Relaxed surfaces of Ta2OsAu (P4/nmm)

Miller indices refer to the conventional cell with roughly a = 3.2 Å, c = 13.4 Å. A slab's termination, or an adsorbate's site, needn't be the most stable one. Unless it was free, the lattice is the bulk crystal's, which may come from another functional.

A (001) slab (2 Au, 2 Os and 4 Ta atoms), relaxed in r2SCAN:
8
Lattice="3.0351 0 0 0 3.0351 0 0 0 27.5549" pbc="T T F"
Au 2.276 2.276 7.502
Ta 0.759 0.759 9.397
Os 2.276 2.276 11.179
Ta 0.759 0.759 12.809
Ta 2.276 2.276 14.746
Os 0.759 0.759 16.376
Ta 2.276 2.276 18.158
Au 0.759 0.759 20.053
